Relaxed structures from a DFT study of these cases:
- an O vacancy with added N near the interface of orthorhombic Hf0.5Zr0.5O2(100) on amorphous SiO2
- an O vacancy near the interface of orthorhombic Hf0.5Zr0.5O2(100) on amorphous SiO2

They can include metastable forms and reference structures, such as a clean host or a free molecule. Learned potentials proposed many of the starting structures, and made any amorphous part.

A periodic cell (Hf25NO173Si37Zr25, charge +4, net moment 1 μB), relaxed in r2SCAN:
261
Lattice="11.3069 0 0 0.0483 11.343 0 0 0 25.8547" pbc="T T T"
O 2.783 5.972 0.027
O 11.143 10.263 0.005
O 6.724 1.047 0.152
O 9.284 1.87 0.295
O 0.274 6.733 0.26
O 4.665 7.781 0.285
O 7.114 8.794 0.282
O 4.828 4.101 0.385
O 2.409 10.831 0.352
Zr 2.425 1.814 0.935
Zr 9.074 4.097 0.907
Hf 1.014 4.916 0.863
Zr 11.276 8.576 1.118
Zr 4.582 5.861 1.178
Hf 5.892 2.763 1.325
Zr 6.831 10.697 1.271
Hf 10.468 0.589 1.406
Hf 8.187 7.395 1.364
Hf 3.611 9.503 1.373
O 1.907 8.395 1.722
O 8.793 10.7 1.72
O 4.252 1.556 1.8
O 10.883 3.675 1.817
O 6.509 6.213 1.816
O 7.673 3.312 2.414
O 2.009 3.398 2.439
O 0.933 1.076 2.467
O 9.9 7.919 2.517
O 5.359 10.101 2.506
O 3.204 5.586 2.564
O 8.839 5.612 2.566
O 6.501 1.031 2.741
O 11.055 10.21 2.663
O 0.663 6.119 2.869
O 4.094 7.995 2.868
O 5.281 3.979 3.006
O 7.483 8.637 3.005
O 3.025 10.732 3.03
O 9.79 1.594 3.111
Zr 0.251 2.847 3.592
Zr 7.027 5.099 3.599
Zr 2.307 7.266 3.556
Zr 4.665 0.548 3.674
Zr 9.256 9.698 3.674
Hf 3.417 4.066 3.938
Hf 7.966 1.83 3.996
Hf 10.259 6.302 3.965
Hf 1.24 10.906 3.983
Hf 5.665 8.574 4.06
O 3.485 1.975 4.473
O 10.326 4.248 4.504
O 5.849 6.505 4.496
O 1.283 8.813 4.456
O 8.085 11.111 4.518
O 2.781 5.808 5.038
O 9.588 8.096 5.031
O 0.513 1.295 5.051
O 7.297 3.57 5.063
O 5.054 10.355 5.102
O 1.684 3.552 5.22
O 8.469 5.841 5.226
O 10.718 10.402 5.246
O 6.159 1.314 5.323
O 4.111 8.059 5.538
O 0.223 6.546 5.637
O 4.676 4.209 5.691
O 7.017 8.857 5.718
O 9.154 2.028 5.771
O 2.469 11.075 5.754
Zr 0.076 8.653 6.212
Zr 2.34 1.802 6.288
Zr 9.105 4.09 6.275
Zr 4.616 6.227 6.264
Zr 6.874 10.918 6.275
Hf 10.396 0.665 6.588
Hf 1.354 5.13 6.568
Hf 8.17 7.44 6.564
Hf 5.878 2.881 6.669
Hf 3.66 9.687 6.701
O 1.902 8.558 7.105
O 10.949 3.975 7.152
O 6.417 6.364 7.198
O 8.704 10.88 7.17
O 4.158 1.774 7.264
O 0.834 1.179 7.629
O 3.102 5.721 7.632
O 9.923 7.981 7.635
O 7.613 3.491 7.749
O 5.463 10.268 7.743
O 11.073 10.263 7.81
O 2.01 3.432 7.94
O 8.775 5.719 7.858
O 6.534 1.206 7.991
O 0.69 6.234 8.286
O 4.121 8.197 8.269
O 7.592 8.6 8.341
O 5.237 4.098 8.397
O 3.075 10.909 8.418
O 9.781 1.783 8.45
Zr 2.335 7.404 8.815
Zr 9.257 9.808 8.841
Zr 0.186 2.939 8.941
Zr 6.942 5.278 8.925
Zr 4.767 0.639 9.016
Hf 1.227 10.921 9.137
Hf 10.19 6.447 9.181
Hf 7.95 1.955 9.342
Hf 3.423 4.072 9.32
Hf 5.847 8.773 9.273
O 1.173 8.857 9.649
O 5.651 6.77 9.789
O 10.353 4.418 9.87
O 8.23 11.278 9.938
O 3.579 2.014 10.034
O 0.655 1.285 10.164
O 2.803 5.854 10.235
O 9.65 8.211 10.258
O 7.318 3.727 10.419
O 8.421 6.019 10.418
O 10.7 10.471 10.352
O 5.032 10.369 10.452
O 6.195 1.437 10.646
O 1.65 3.58 10.637
O 0.142 6.655 10.991
O 7.08 8.994 10.975
O 4.719 4.324 11.068
O 3.245 8.203 11.061
O 9.164 2.22 11.178
O 2.269 10.922 11.176
Zr 11.341 8.775 11.378
Zr 2.226 1.62 11.539
Zr 9.054 4.305 11.539
Zr 4.547 6.304 11.521
Hf 10.103 0.502 11.715
Zr 6.896 10.989 11.702
Hf 1.237 5.263 11.85
Hf 8.264 7.574 11.882
N 2.253 8.18 11.862
Hf 5.988 3.054 12.103
O 6.445 6.375 12.209
O 10.911 3.989 12.525
Hf 3.671 9.998 12.454
O 8.6 11.107 12.612
O 0.341 1.483 12.673
O 3.013 5.854 12.837
O 9.936 8.197 12.868
O 11.081 10.291 12.918
O 3.678 0.766 12.954
O 8.834 5.828 13.023
O 4.704 7.834 13.146
O 6.295 1.342 13.173
O 7.484 3.858 13.232
O 1.94 3.247 13.284
O 5.462 10.438 13.329
Si 0.31 2.885 13.469
O 4.531 3.311 13.525
Si 6.157 7.287 13.623
O 7.367 8.306 13.56
O 0.827 5.874 13.769
Si 5.059 0.609 13.912
Si 10.398 9.269 14.033
O 2.665 9.771 14.086
Si 7.852 5.184 14.193
Si 3.205 3.455 14.412
Si 2.301 6.088 14.361
O 6.519 6.057 14.65
O 0.382 8.61 14.728
O 11.036 2.671 14.896
O 9.292 9.612 15.139
O 2.937 4.846 15.166
O 2.619 7.412 15.193
Si 1.906 8.866 15.199
O 4.925 0.777 15.501
O 2.908 2.28 15.473
O 8.72 4.968 15.514
O 0.357 0.245 15.986
Si 11.045 1.717 16.219
O 9.545 7.338 16.404
Si 4.147 1.889 16.452
O 9.489 1.549 16.592
O 5.024 3.259 16.575
Si 9.252 8.922 16.645
O 1.833 9.532 16.662
Si 9.448 5.761 16.752
O 10.845 4.986 17.019
Si 0.591 10.459 17.169
O 0.56 2.572 17.307
O 7.487 3.101 17.293
O 7.832 9.143 17.425
O 10.522 9.613 17.398
Si 8.68 2.183 17.847
Si 6.056 3.65 17.778
O 3.701 1.427 17.925
Si 11.114 3.779 18.091
O 8.692 5.593 18.148
O 6.145 5.222 18.162
O 0.954 11.225 18.534
O 8.039 0.971 18.678
O 9.746 3.099 18.669
Si 7.106 8.929 18.904
Si 7.388 5.843 19.044
O 5.58 2.809 19.071
O 5.481 9.049 19.158
O 0.76 4.293 19.255
O 7.38 7.412 19.342
Si 4.295 1.883 19.391
O 1.32 6.894 19.661
O 7.791 9.992 19.904
Si 8.455 0.091 19.964
Si 0.324 10.909 19.998
O 10.085 11.266 19.996
O 4.774 0.563 20.156
O 0.522 9.336 20.226
Si 1.145 5.417 20.311
O 3.321 2.674 20.428
O 3.088 8.739 20.417
O 7.488 5.066 20.45
Si 1.574 8.194 20.603
Si 4.702 8.796 20.58
O 2.545 5.074 21.023
O 0.986 0.444 21.134
O 5.058 4.45 21.223
O 8.028 0.917 21.262
O 5.197 7.439 21.327
Si 3.569 3.926 21.459
O 11.32 5.511 21.481
Si 4.723 0.15 21.724
Si 6.579 4.634 21.71
O 5.09 9.923 21.683
O 1.172 7.773 22.141
O 7.171 3.259 22.291
O 3.285 0.397 22.37
Si 7.25 1.661 22.423
Si 1.712 0.628 22.541
O 5.781 1.013 22.587
Si 0.36 6.472 22.729
O 6.515 5.796 22.858
Si 5.43 6.998 22.858
O 3.433 3.635 23.064
O 1.417 2.098 23.162
O 4.022 6.54 23.535
O 10.354 6.723 23.633
O 1.481 5.802 23.706
O 1.245 10.887 23.657
O 8.119 1.396 23.777
O 5.967 8.215 23.813
Si 2.535 2.807 24.12
Si 2.676 6.633 24.403
O 2.255 8.205 24.791
O 3.324 1.694 24.988
Si 10.126 6.421 25.217
Si 1.115 11.073 25.233
Si 7.92 1.884 25.265
Si 5.701 8.711 25.302
O 1.871 3.53 25.489
O 10.62 4.748 25.476
O 7.403 3.382 25.635
O 5.12 10.168 25.75
O 0.593 1.199 25.789
O 8.594 5.886 25.805
O 9.632 7.982 25.818

A periodic cell (Hf25NO173Si37Zr25, charge +2, net moment 1 μB), relaxed in r2SCAN:
261
Lattice="11.3069 0 0 0.0483 11.343 0 0 0 25.8547" pbc="T T T"
O 9.677 7.995 0.002
O 11.184 10.28 0.03
O 6.728 1.069 0.159
O 2.863 6.008 0.168
O 4.935 7.653 0.221
O 9.302 1.884 0.297
O 0.326 6.773 0.322
O 7.255 8.835 0.257
O 4.86 4.1 0.414
O 2.444 10.918 0.373
Zr 2.432 1.842 0.935
Zr 9.111 4.119 0.936
Hf 1.082 4.962 0.912
Hf 3.549 9.287 1.03
Zr 11.293 8.609 1.173
Zr 4.644 5.838 1.275
Zr 6.832 10.693 1.261
Hf 10.472 0.61 1.428
Hf 5.918 2.773 1.36
Hf 8.231 7.4 1.395
O 8.8 10.732 1.746
O 4.257 1.587 1.783
O 10.918 3.689 1.827
O 6.593 6.191 1.857
O 1.858 8.449 1.887
O 7.698 3.324 2.436
O 2.039 3.418 2.441
O 5.335 10.097 2.42
O 0.943 1.093 2.464
O 8.902 5.611 2.586
O 9.918 7.93 2.556
O 6.499 1.027 2.747
O 3.24 5.596 2.678
O 4.168 7.933 2.657
O 11.048 10.235 2.689
O 0.717 6.125 2.944
O 5.301 4.011 3.022
O 7.491 8.664 2.984
O 3.02 10.73 3.05
O 9.797 1.615 3.118
Zr 4.607 0.514 3.611
Zr 0.274 2.855 3.601
Zr 7.063 5.117 3.638
Zr 2.427 7.333 3.602
Zr 9.272 9.703 3.706
Hf 7.961 1.82 4.01
Hf 3.437 4.081 4.01
Hf 10.317 6.305 3.998
Hf 5.65 8.599 3.957
Hf 1.265 10.889 3.978
O 3.501 1.986 4.478
O 10.344 4.243 4.522
O 5.826 6.539 4.476
O 1.255 8.798 4.518
O 8.096 11.104 4.54
O 0.521 1.289 5.047
O 7.311 3.562 5.071
O 2.762 5.819 5.131
O 9.581 8.097 5.058
O 5.073 10.348 5.061
O 1.685 3.561 5.241
O 8.476 5.836 5.222
O 6.182 1.307 5.34
O 3.943 8.094 5.274
O 10.714 10.39 5.282
O 4.693 4.257 5.727
O 0.188 6.526 5.73
O 6.965 8.819 5.7
O 2.477 11.083 5.741
O 9.178 2.019 5.773
Zr 2.321 1.806 6.278
Zr 9.128 4.091 6.282
Zr 4.588 6.35 6.264
Zr 0.083 8.636 6.257
Zr 6.865 10.901 6.276
Hf 10.386 0.641 6.601
Hf 5.884 2.895 6.65
Hf 1.378 5.14 6.642
Hf 8.141 7.427 6.57
Hf 3.668 9.688 6.618
O 6.447 6.238 7.116
O 4.154 1.753 7.226
O 10.964 3.982 7.186
O 1.926 8.594 7.176
O 8.69 10.848 7.19
O 0.839 1.136 7.623
O 7.643 3.448 7.73
O 3.155 5.666 7.702
O 9.895 7.968 7.656
O 5.431 10.248 7.727
O 11.05 10.214 7.849
O 8.812 5.697 7.853
O 4.29 7.992 7.878
O 6.547 1.171 7.979
O 2.013 3.4 7.953
O 9.788 1.764 8.447
O 5.264 3.977 8.433
O 0.763 6.294 8.352
O 7.529 8.557 8.355
O 3.089 10.842 8.388
Zr 4.76 0.673 8.949
Zr 0.193 2.909 8.949
Zr 6.96 5.244 8.899
Zr 2.503 7.437 8.865
Zr 9.222 9.753 8.866
Hf 1.236 10.862 9.129
Hf 10.225 6.446 9.18
Hf 7.949 1.948 9.328
Hf 3.447 4.074 9.331
Hf 5.723 8.711 9.277
O 5.712 6.653 9.695
O 1.277 8.797 9.776
O 10.389 4.418 9.881
O 3.577 1.998 10.03
O 8.28 11.279 9.987
O 0.637 1.238 10.148
O 2.745 5.837 10.26
O 9.635 8.178 10.26
O 7.321 3.716 10.41
O 8.435 5.993 10.401
O 10.719 10.408 10.385
O 5.048 10.475 10.403
O 6.216 1.46 10.617
O 1.635 3.543 10.636
O 3.882 8.231 10.56
O 7.011 8.995 10.956
O 2.291 10.915 11.042
O 4.682 4.339 11.067
O 0.124 6.659 11.062
O 9.172 2.215 11.151
Zr 0.072 8.74 11.445
Zr 2.203 1.595 11.513
Zr 9.045 4.295 11.513
Zr 4.472 6.422 11.466
Hf 10.053 0.469 11.689
Zr 6.867 11.012 11.689
Hf 1.21 5.23 11.829
Hf 8.205 7.559 11.827
Hf 3.727 9.789 11.976
Hf 5.938 3.058 12.065
O 6.401 6.377 12.162
O 10.876 3.962 12.506
O 8.548 11.143 12.648
O 0.297 1.461 12.664
N 1.981 8.744 12.684
O 2.931 5.92 12.808
O 3.512 0.701 12.932
O 9.839 8.217 12.856
O 8.795 5.814 12.999
O 10.999 10.309 12.992
O 6.137 1.28 13.116
O 7.454 3.82 13.225
O 4.643 7.762 13.185
O 5.329 10.351 13.192
O 1.906 3.228 13.274
Si 0.278 2.867 13.445
O 4.49 3.276 13.504
O 7.317 8.275 13.544
Si 6.12 7.241 13.592
Si 4.893 0.495 13.808
O 0.772 5.766 13.8
O 2.365 9.459 13.802
Si 10.237 9.285 14.025
Si 7.827 5.157 14.16
Si 2.249 6.035 14.336
Si 3.175 3.422 14.387
O 6.488 6.011 14.622
O 0.137 8.559 14.841
O 11.013 2.718 14.892
O 2.958 4.829 15.133
O 9.145 9.641 15.149
Si 1.669 8.726 15.213
O 2.46 7.34 15.261
O 4.799 0.663 15.421
O 2.856 2.27 15.472
O 8.71 4.982 15.489
O 0.34 0.32 15.956
Si 11.024 1.786 16.217
Si 4.11 1.807 16.396
O 5.02 3.16 16.525
O 9.474 7.367 16.452
O 1.789 9.602 16.545
O 9.477 1.567 16.611
Si 9.189 8.957 16.647
Si 9.395 5.777 16.744
O 10.798 5.03 17.069
Si 0.548 10.525 17.118
O 0.517 2.634 17.33
O 7.464 3.089 17.286
O 10.485 9.671 17.353
O 7.787 9.184 17.456
Si 6.012 3.602 17.742
O 3.682 1.36 17.888
Si 8.651 2.18 17.862
Si 11.056 3.819 18.139
O 6.068 5.176 18.14
O 8.605 5.57 18.115
O 0.942 11.281 18.481
O 8.008 0.964 18.692
O 9.694 3.107 18.697
Si 7.072 8.932 18.928
O 5.544 2.758 19.033
Si 7.309 5.819 19.014
O 5.458 9.076 19.198
O 7.306 7.391 19.304
Si 4.257 1.838 19.358
O 0.646 4.319 19.351
O 1.262 6.896 19.687
O 7.801 9.969 19.931
Si 8.449 0.08 19.971
Si 0.325 10.939 19.951
O 10.084 11.291 19.958
O 0.518 9.358 20.077
O 4.743 0.535 20.15
O 3.28 2.648 20.382
O 7.45 5.056 20.421
Si 1.152 5.431 20.376
O 3.064 8.737 20.395
Si 1.534 8.231 20.574
Si 4.67 8.792 20.614
O 2.625 5.094 20.913
O 0.985 0.421 21.125
O 5.073 4.344 21.196
O 8.045 0.885 21.286
O 5.17 7.432 21.346
Si 3.559 3.899 21.418
Si 4.7 0.156 21.731
Si 6.572 4.602 21.697
O 0.175 5.517 21.668
O 5.042 9.922 21.718
O 1.08 7.933 22.105
O 7.217 3.245 22.265
O 3.267 0.441 22.363
Si 7.261 1.651 22.435
Si 1.691 0.648 22.547
O 5.778 1.024 22.562
O 6.483 5.755 22.836
Si 0.445 6.617 22.831
Si 5.454 7.008 22.887
O 3.367 3.668 23.018
O 1.383 2.125 23.142
O 4.078 6.673 23.658
O 10.391 6.78 23.681
O 6.169 8.206 23.743
O 1.237 10.917 23.667
O 8.112 1.398 23.795
O 1.596 6.193 23.873
Si 2.5 2.844 24.111
Si 2.813 6.934 24.66
O 3.304 1.73 24.954
O 2.64 8.465 25.165
Si 5.88 8.673 25.241
Si 7.929 1.905 25.286
Si 10.18 6.447 25.263
Si 1.14 11.104 25.251
O 1.867 3.582 25.471
O 10.675 4.792 25.509
O 7.432 3.407 25.65
O 5.207 10.1 25.631
O 0.595 1.229 25.786
O 8.635 5.903 25.82

A periodic cell (Hf25NO173Si37Zr25, charge +3, net moment 2 μB), relaxed in r2SCAN:
261
Lattice="11.3069 0 0 0.0483 11.343 0 0 0 25.8547" pbc="T T T"
O 2.803 5.987 0.038
O 11.159 10.269 0.018
O 6.731 1.069 0.159
O 9.295 1.887 0.295
O 0.302 6.748 0.273
O 4.685 7.789 0.259
O 7.137 8.807 0.279
O 2.426 10.847 0.344
O 4.845 4.14 0.406
Zr 2.43 1.833 0.949
Zr 9.087 4.115 0.926
Hf 1.037 4.936 0.901
Zr 11.299 8.586 1.143
Zr 4.595 5.9 1.21
Hf 5.898 2.79 1.341
Zr 6.847 10.715 1.272
Hf 10.474 0.605 1.416
Hf 8.206 7.408 1.375
Hf 3.629 9.52 1.363
O 1.931 8.417 1.732
O 8.803 10.719 1.72
O 4.259 1.575 1.8
O 10.896 3.691 1.83
O 6.528 6.233 1.828
O 7.682 3.329 2.423
O 2.018 3.413 2.448
O 0.946 1.086 2.469
O 9.914 7.932 2.528
O 5.368 10.118 2.494
O 3.205 5.596 2.583
O 8.854 5.627 2.574
O 6.506 1.045 2.744
O 11.061 10.227 2.667
O 4.142 7.977 2.809
O 0.688 6.148 2.891
O 5.291 3.997 3.024
O 7.496 8.658 2.998
O 3.036 10.734 3.027
O 9.796 1.609 3.111
Zr 0.26 2.859 3.611
Zr 7.038 5.118 3.625
Zr 2.365 7.299 3.59
Zr 4.673 0.564 3.681
Zr 9.273 9.707 3.691
Hf 7.97 1.841 4.007
Hf 3.429 4.085 3.97
Hf 10.283 6.313 3.982
Hf 5.683 8.587 4.045
Hf 1.247 10.912 3.99
O 3.499 1.995 4.475
O 10.334 4.257 4.508
O 5.853 6.527 4.505
O 1.276 8.816 4.452
O 8.093 11.118 4.519
O 0.515 1.301 5.048
O 9.588 8.104 5.036
O 7.3 3.579 5.067
O 2.774 5.818 5.061
O 5.066 10.36 5.085
O 1.689 3.56 5.23
O 8.476 5.845 5.229
O 10.729 10.405 5.249
O 6.166 1.323 5.325
O 4.042 8.075 5.432
O 4.684 4.25 5.713
O 0.215 6.546 5.666
O 7.006 8.852 5.716
O 2.478 11.086 5.737
O 9.159 2.034 5.769
Zr 0.086 8.653 6.235
Zr 2.335 1.811 6.3
Zr 9.107 4.097 6.293
Zr 4.594 6.294 6.295
Zr 6.88 10.927 6.287
Hf 10.389 0.663 6.599
Hf 1.357 5.136 6.604
Hf 8.169 7.439 6.572
Hf 5.869 2.897 6.678
Hf 3.662 9.691 6.674
O 1.917 8.56 7.104
O 4.158 1.77 7.249
O 10.952 3.982 7.157
O 6.419 6.346 7.188
O 8.705 10.869 7.174
O 0.837 1.166 7.619
O 9.924 7.974 7.634
O 7.613 3.487 7.749
O 3.112 5.702 7.654
O 5.458 10.262 7.714
O 11.064 10.26 7.805
O 2.007 3.42 7.946
O 8.77 5.717 7.856
O 6.541 1.194 7.99
O 4.184 8.118 8.123
O 0.716 6.243 8.313
O 7.59 8.599 8.337
O 9.779 1.777 8.437
O 5.238 4.064 8.417
O 3.08 10.877 8.403
Zr 6.932 5.272 8.936
Zr 2.389 7.41 8.854
Zr 9.275 9.79 8.866
Zr 4.773 0.632 9.014
Zr 0.187 2.921 8.954
Hf 1.23 10.889 9.138
Hf 10.199 6.439 9.184
Hf 3.422 4.051 9.347
Hf 5.841 8.76 9.253
Hf 7.952 1.95 9.354
O 1.136 8.818 9.595
O 10.324 4.39 9.848
O 5.63 6.758 9.768
O 3.574 1.995 10.036
O 8.28 11.284 9.962
O 0.649 1.26 10.142
O 2.766 5.817 10.248
O 9.659 8.192 10.252
O 7.31 3.72 10.421
O 8.408 6.012 10.411
O 5.072 10.38 10.382
O 10.726 10.427 10.36
O 6.2 1.432 10.639
O 1.63 3.554 10.645
O 3.297 8.203 10.913
O 0.066 6.589 11.006
O 7.077 8.979 10.958
O 4.706 4.336 11.071
O 2.245 10.885 11.142
O 9.166 2.215 11.173
Zr 0.115 8.712 11.396
Zr 2.21 1.574 11.541
Zr 9.052 4.297 11.528
Zr 4.506 6.35 11.516
Hf 10.065 0.456 11.694
Zr 6.854 10.97 11.709
N 2.269 8.256 11.842
Hf 1.239 5.261 11.852
Hf 8.275 7.572 11.872
Hf 5.957 3.051 12.107
O 6.424 6.386 12.189
Hf 3.582 9.862 12.444
O 10.895 3.99 12.532
O 0.312 1.472 12.644
O 8.564 11.097 12.619
O 3.014 5.846 12.85
O 3.618 0.747 12.938
O 9.948 8.184 12.868
O 11.073 10.292 12.914
O 8.815 5.82 13.015
O 6.224 1.319 13.161
O 7.462 3.846 13.233
O 4.686 7.821 13.161
O 1.916 3.24 13.286
O 5.425 10.397 13.283
Si 0.291 2.866 13.449
O 4.507 3.321 13.53
Si 6.151 7.285 13.604
O 7.364 8.302 13.55
O 0.82 5.899 13.764
Si 4.987 0.551 13.876
Si 10.406 9.266 14.021
Si 7.833 5.177 14.179
O 2.711 9.844 14.187
Si 3.178 3.458 14.409
Si 2.294 6.101 14.361
O 6.507 6.056 14.639
O 0.397 8.634 14.728
O 11.028 2.643 14.885
O 9.296 9.607 15.132
O 2.904 4.845 15.173
O 2.616 7.42 15.2
Si 1.922 8.888 15.214
O 4.879 0.734 15.474
O 2.889 2.285 15.478
O 8.704 4.965 15.504
O 0.362 0.232 15.998
Si 11.05 1.705 16.213
Si 4.136 1.86 16.426
O 9.537 7.336 16.403
O 9.496 1.531 16.603
O 5.034 3.219 16.555
Si 9.243 8.922 16.632
Si 9.438 5.757 16.735
O 1.806 9.498 16.708
O 10.835 4.982 17.007
Si 0.576 10.446 17.182
O 0.558 2.574 17.3
O 7.493 3.084 17.294
O 7.816 9.142 17.409
O 10.494 9.618 17.412
Si 6.053 3.627 17.758
O 3.699 1.414 17.914
Si 8.687 2.171 17.851
Si 11.11 3.78 18.081
O 6.136 5.202 18.137
O 8.684 5.585 18.135
O 0.927 11.231 18.544
O 8.045 0.965 18.692
O 9.748 3.095 18.671
Si 7.096 8.925 18.886
Si 7.374 5.831 19.018
O 5.575 2.802 19.062
O 0.746 4.305 19.25
O 5.475 9.062 19.157
O 7.352 7.401 19.312
Si 4.288 1.879 19.378
O 1.312 6.902 19.665
O 7.794 9.973 19.895
Si 8.447 0.077 19.975
Si 0.317 10.916 20.013
O 10.075 11.258 20.038
O 4.766 0.566 20.158
O 0.528 9.346 20.245
Si 1.14 5.422 20.309
O 3.316 2.675 20.418
O 7.477 5.063 20.429
O 3.091 8.739 20.419
Si 1.577 8.199 20.61
Si 4.705 8.805 20.582
O 2.545 5.075 21.008
O 0.98 0.462 21.141
O 5.054 4.449 21.215
O 8 0.89 21.274
O 5.208 7.45 21.326
Si 3.564 3.925 21.452
O 11.329 5.513 21.494
Si 4.713 0.159 21.728
Si 6.576 4.635 21.694
O 5.086 9.932 21.687
O 1.182 7.776 22.147
O 7.171 3.258 22.27
O 3.275 0.403 22.371
Si 7.239 1.663 22.43
Si 1.705 0.644 22.55
O 5.764 1.026 22.596
Si 0.378 6.473 22.742
O 6.523 5.797 22.842
Si 5.445 7.005 22.857
O 3.429 3.64 23.057
O 1.414 2.115 23.172
O 4.038 6.551 23.534
O 10.377 6.729 23.648
O 1.507 5.808 23.709
O 1.238 10.902 23.663
O 8.112 1.416 23.783
O 5.997 8.22 23.803
Si 2.535 2.824 24.131
Si 2.697 6.641 24.413
O 2.272 8.213 24.788
O 3.329 1.713 24.992
Si 10.151 6.433 25.236
Si 1.122 11.086 25.242
Si 7.926 1.907 25.274
Si 5.729 8.722 25.294
O 1.88 3.55 25.501
O 10.642 4.766 25.499
O 7.414 3.406 25.643
O 5.144 10.179 25.734
O 0.601 1.212 25.793
O 8.612 5.899 25.811
O 9.657 7.992 25.831
